Relaxed crystal structures

Ca2WO5 (Pna21), relaxed in r2SCAN:
{"group": "Pna2_1", "cell": {"a": 7.223, "b": 10.307, "c": 5.453}, "sites": [["Ca", "4a", 0.1904, 0.4173, 0.243], ["Ca", "4a", 0.4885, 0.7315, 0.2639], ["W", "4a", 0.1917, 0.0602, 0.2533], ["O", "4a", 0.0438, -0.0191, -0.0164], ["O", "4a", 0.3857, 0.0759, 0.0466], ["O", "4a", 0.3005, 0.1241, 0.5399], ["O", "4a", 0.0639, 0.212, 0.1956], ["O", "4a", 0.2522, -0.1185, 0.3347]]}

La2WO6 (P212121), relaxed in r2SCAN:
{"group": "P2_12_12_1", "cell": {"a": 9.417, "b": 5.473, "c": 10.378}, "sites": [["La", "4a", 0.1449, 0.2223, 0.7083], ["La", "4a", 0.0298, 0.226, 0.1158], ["W", "4a", 0.2537, 0.2914, 0.3946], ["O", "4a", 0.386, 0.5458, 0.4255], ["O", "4a", 0.1157, 0.4304, 0.5046], ["O", "4a", 0.1616, 0.5027, 0.2604], ["O", "4a", 0.3973, 0.1853, 0.2711], ["O", "4a", 0.2987, 0.0773, 0.5271], ["O", "4a", 0.1401, 0.035, 0.3106]]}

La2WO6 (P2/c), relaxed in r2SCAN:
{"group": "P2/c", "cell": {"a": 7.904, "b": 5.603, "c": 11.913, "beta": 102.71}, "sites": [["La", "2e", 0, 0.7341, 0.25], ["La", "2f", 0.5, 0.684, 0.25], ["La", "4g", 0.1966, 0.2052, 0.0751], ["W", "4g", 0.278, 0.2469, 0.3874], ["O", "4g", 0.1389, 0.4911, 0.4279], ["O", "4g", 0.4981, 0.3602, 0.3909], ["O", "4g", 0.293, 0.0005, 0.2772], ["O", "4g", 0.2235, 0.4579, 0.2368], ["O", "4g", 0.0678, 0.0323, 0.3965], ["O", "4g", 0.3558, 0.1494, 0.5386]]}

Sc2WO6 (P212121), relaxed in PBEsol:
{"group": "P2_12_12_1", "cell": {"a": 8.697, "b": 4.924, "c": 9.461}, "sites": [["Sc", "4a", 0.1411, 0.251, 0.7125], ["Sc", "4a", 0.0312, 0.2032, 0.1285], ["W", "4a", 0.2555, 0.2825, 0.4053], ["O", "4a", 0.3912, 0.5745, 0.4313], ["O", "4a", 0.1017, 0.4562, 0.5127], ["O", "4a", 0.1678, 0.4929, 0.2446], ["O", "4a", 0.4116, 0.1293, 0.2836], ["O", "4a", 0.2875, 0.0601, 0.5592], ["O", "4a", 0.1219, 0.0087, 0.3185]]}

Sc2WO6 (Pnma), relaxed in r2SCAN:
{"group": "Pnma", "cell": {"a": 10.374, "b": 8.79, "c": 4.687}, "sites": [["Sc", "8d", 0.3617, 0.0704, 0.4937], ["W", "4c", 0.0978, 0.25, 0.5111], ["O", "4c", 0.2717, 0.25, 0.691], ["O", "8d", 0.0377, 0.0984, 0.7616], ["O", "4c", -0.0408, 0.25, 0.2621], ["O", "8d", 0.1868, 0.0884, 0.29]]}

Sc2WO6 (P21212), relaxed in r2SCAN:
{"group": "P2_12_12", "cell": {"a": 4.765, "b": 5.059, "c": 8.764}, "sites": [["W", "2a", 0, 0, 0.2623], ["Sc", "2a", 0, 0, 0.6143], ["Sc", "2b", 0, 0.5, 0.0516], ["O", "4c", 0.2169, 0.161, 0.4149], ["O", "4c", 0.2252, 0.1642, 0.1013], ["O", "4c", 0.2296, -0.3091, 0.2398]]}
